Relaxed structures: Fd-3m Si(110) on Pnma YAlO3(100)

2 cells of Si(110) on 1 of YAlO3(100), with [001] along [001]; the film is strained by −4.2% and −4.8% in the plane and +3.2% along its normal. The learned potential PET-MAD placed the film on the substrate, for up to three pairs of terminations. DFT then relaxed up to 6 Å on each side of the interface, with the rest of the substrate held and the rest of the film rigid, and the same atoms of each slab alone.

The interface (14 Al, 4 H, 42 O, 48 Si and 14 Y atoms), relaxed in r2SCAN+rVV10:
122
Lattice="5.168 0 0 0 7.3587 0 0 0 56" pbc="T T F"
O 3.519 0.122 6.808
O 3.518 3.56 6.806
O 0.43 1.84 7.529
Y 2.726 5.521 7.461
O 4.953 5.519 7.733
Al 5.046 0.093 7.809
Al 5.045 3.587 7.808
Y 2.62 1.843 7.888
O 1.501 3.975 8.766
O 1.502 7.061 8.767
O 4.131 0.306 9.366
O 4.129 3.371 9.364
Y 0.118 5.519 10.076
O 2.152 1.84 10.255
Al 2.581 0.017 10.365
Al 2.581 3.662 10.366
O 3.006 5.519 10.449
Y 5.117 1.84 10.693
O 1.078 4.005 11.489
O 1.078 7.032 11.489
O 3.65 0.322 11.948
O 3.65 3.357 11.948
Y 2.523 5.519 12.77
O 0.429 1.84 12.935
Al 0 0 13.046
Al 0 3.679 13.046
O 4.739 5.519 13.157
Y 2.645 1.84 13.322
O 1.518 4.001 14.144
O 1.518 7.037 14.144
O 4.102 0.322 14.602
O 4.102 3.357 14.602
Y 0.061 5.519 15.424
O 2.155 1.84 15.589
Al 2.584 0 15.7
Al 2.584 3.679 15.7
O 3.013 5.519 15.811
Y 5.107 1.84 15.976
O 1.066 4.001 16.798
O 1.066 7.037 16.798
O 3.65 0.322 17.256
O 3.65 3.357 17.256
Y 2.523 5.519 18.078
O 0.429 1.84 18.243
Al 0 0 18.354
Al 0 3.679 18.354
O 4.739 5.519 18.465
Y 2.645 1.84 18.631
O 1.529 3.983 19.431
O 1.529 7.056 19.431
O 4.108 0.295 19.933
O 4.108 3.384 19.933
Y 0.048 5.519 20.749
O 2.231 1.84 20.886
Al 2.587 3.698 21.021
Al 2.587 7.34 21.021
Y 0.016 1.84 21.178
O 2.979 5.519 21.15
O 1.034 3.906 21.995
O 1.034 7.132 21.995
O 3.52 0.276 22.724
O 3.52 3.404 22.724
O 0.292 1.84 23.412
O 4.832 5.519 23.4
Al 0.004 3.724 23.464
Al 0.004 7.314 23.464
Y 2.57 5.519 23.581
Y 2.465 1.84 23.989
O 1.348 3.829 24.746
O 1.348 7.209 24.746
Si 4.356 1.84 26.209
Si 4.142 5.519 26.186
Si 0.501 3.773 26.297
Si 0.501 7.266 26.297
Si 3.195 1.84 28.231
Si 1.833 3.693 28.227
Si 1.833 7.345 28.227
Si 3.207 5.519 28.301
Si 0.608 0.015 30.223
Si 4.396 1.84 30.23
Si 0.608 3.665 30.223
Si 4.439 5.519 30.259
Si 1.834 -0.001 32.216
Si 3.188 1.84 32.216
Si 1.834 3.679 32.216
Si 3.188 5.519 32.216
Si 0.605 0 34.197
Si 4.418 1.839 34.197
Si 0.605 3.68 34.197
Si 4.418 5.519 34.197
Si 1.834 -0.001 36.178
Si 3.188 1.84 36.178
Si 1.834 3.679 36.178
Si 3.188 5.519 36.178
Si 0.605 0 38.159
Si 4.418 1.839 38.159
Si 0.605 3.68 38.159
Si 4.418 5.519 38.159
Si 1.834 -0.001 40.141
Si 3.188 1.84 40.14
Si 1.834 3.679 40.141
Si 3.188 5.519 40.14
Si 0.605 0 42.121
Si 4.418 1.839 42.122
Si 0.605 3.68 42.121
Si 4.418 5.519 42.122
Si 1.836 0.004 44.095
Si 3.186 1.844 44.095
Si 1.836 3.683 44.095
Si 3.186 5.523 44.095
Si 0.608 0.005 46.069
Si 4.411 1.845 46.071
Si 0.608 3.685 46.069
Si 4.411 5.524 46.071
Si 1.829 0.009 48.053
Si 3.188 1.849 48.053
Si 1.829 3.688 48.053
Si 3.188 5.528 48.053
H 0.881 0.009 49.205
H 4.136 1.851 49.206
H 0.881 3.688 49.205
H 4.136 5.53 49.206

The slab of Pnma YAlO3(100) alone (14 Al, 42 O and 14 Y atoms), relaxed in r2SCAN+rVV10:
70
Lattice="5.168 0 0 0 7.3587 0 0 0 32" pbc="T T F"
O 3.519 0.122 7.111
O 3.518 3.56 7.109
O 0.43 1.84 7.832
Y 2.726 5.521 7.764
O 4.953 5.519 8.037
Al 5.046 0.093 8.113
Al 5.045 3.587 8.111
Y 2.62 1.843 8.191
O 1.501 3.975 9.069
O 1.502 7.061 9.07
O 4.131 0.306 9.669
O 4.129 3.371 9.667
Y 0.118 5.519 10.379
O 2.152 1.84 10.558
Al 2.581 0.017 10.668
Al 2.581 3.662 10.669
O 3.006 5.519 10.752
Y 5.117 1.84 10.996
O 1.078 4.005 11.792
O 1.078 7.032 11.792
O 3.65 0.322 12.251
O 3.65 3.357 12.251
Y 2.523 5.519 13.073
O 0.429 1.84 13.238
Al 0 0 13.349
Al 0 3.679 13.349
O 4.739 5.519 13.46
Y 2.645 1.84 13.625
O 1.518 4.001 14.447
O 1.518 7.037 14.447
O 4.102 0.322 14.905
O 4.102 3.357 14.905
Y 0.061 5.519 15.727
O 2.155 1.84 15.892
Al 2.584 0 16.003
Al 2.584 3.679 16.003
O 3.013 5.519 16.114
Y 5.107 1.84 16.279
O 1.066 4.001 17.101
O 1.066 7.037 17.101
O 3.65 0.322 17.559
O 3.65 3.357 17.559
Y 2.523 5.519 18.381
O 0.429 1.84 18.546
Al 0 0 18.657
Al 0 3.679 18.657
O 4.739 5.519 18.768
Y 2.645 1.84 18.933
O 1.53 3.995 19.74
O 1.53 7.043 19.74
O 4.099 0.324 20.224
O 4.099 3.356 20.224
Y 0.053 5.519 21
O 2.172 1.84 21.271
Al 2.593 3.699 21.33
Al 2.593 7.34 21.33
O 3.019 5.519 21.446
Y 5.059 1.84 21.627
O 1.043 3.985 22.329
O 1.043 7.054 22.33
O 3.674 0.292 22.939
O 3.674 3.388 22.939
Y 2.56 5.52 23.819
Al 0.133 3.776 23.885
Al 0.133 7.263 23.885
O 0.218 1.84 23.963
Y 2.449 1.84 24.232
O 4.749 5.519 24.172
O 1.651 3.798 24.881
O 1.651 7.241 24.881

The strained slab of Fd-3m Si(110) alone (4 H and 48 Si atoms), relaxed in r2SCAN+rVV10:
52
Lattice="5.168 0 0 0 7.3587 0 0 0 38.4" pbc="T T F"
Si 4.113 1.842 7.549
Si 4.113 5.521 7.549
Si 0.108 0.003 8.335
Si 0.108 3.682 8.335
Si 3.208 1.837 9.779
Si 3.208 5.517 9.779
Si 1.816 3.677 9.896
Si 1.816 7.357 9.896
Si 4.39 1.836 11.823
Si 4.39 5.515 11.823
Si 0.592 3.676 11.887
Si 0.592 7.355 11.887
Si 3.194 1.833 13.844
Si 1.84 3.672 13.845
Si 3.194 5.512 13.844
Si 1.84 7.351 13.845
Si 4.424 1.832 15.826
Si 0.61 3.673 15.825
Si 4.424 5.511 15.826
Si 0.61 7.352 15.825
Si 3.194 1.833 17.806
Si 1.84 3.672 17.807
Si 3.194 5.512 17.806
Si 1.84 7.351 17.807
Si 4.424 1.832 19.788
Si 0.61 3.673 19.788
Si 4.424 5.511 19.788
Si 0.61 7.352 19.788
Si 3.194 1.833 21.769
Si 1.84 3.672 21.769
Si 3.194 5.512 21.769
Si 1.84 7.351 21.769
Si 0.61 3.673 23.75
Si 0.61 7.352 23.75
Si 4.424 1.832 23.75
Si 4.424 5.511 23.75
Si 3.192 1.836 25.723
Si 1.841 3.676 25.723
Si 3.192 5.516 25.723
Si 1.841 7.355 25.723
Si 4.416 1.838 27.699
Si 0.614 3.678 27.698
Si 4.416 5.517 27.699
Si 0.614 7.357 27.698
Si 1.835 0.002 29.682
Si 3.194 1.842 29.682
Si 1.835 3.681 29.682
Si 3.194 5.521 29.682
H 0.886 0.002 30.834
H 4.141 1.844 30.834
H 0.886 3.681 30.834
H 4.141 5.523 30.834
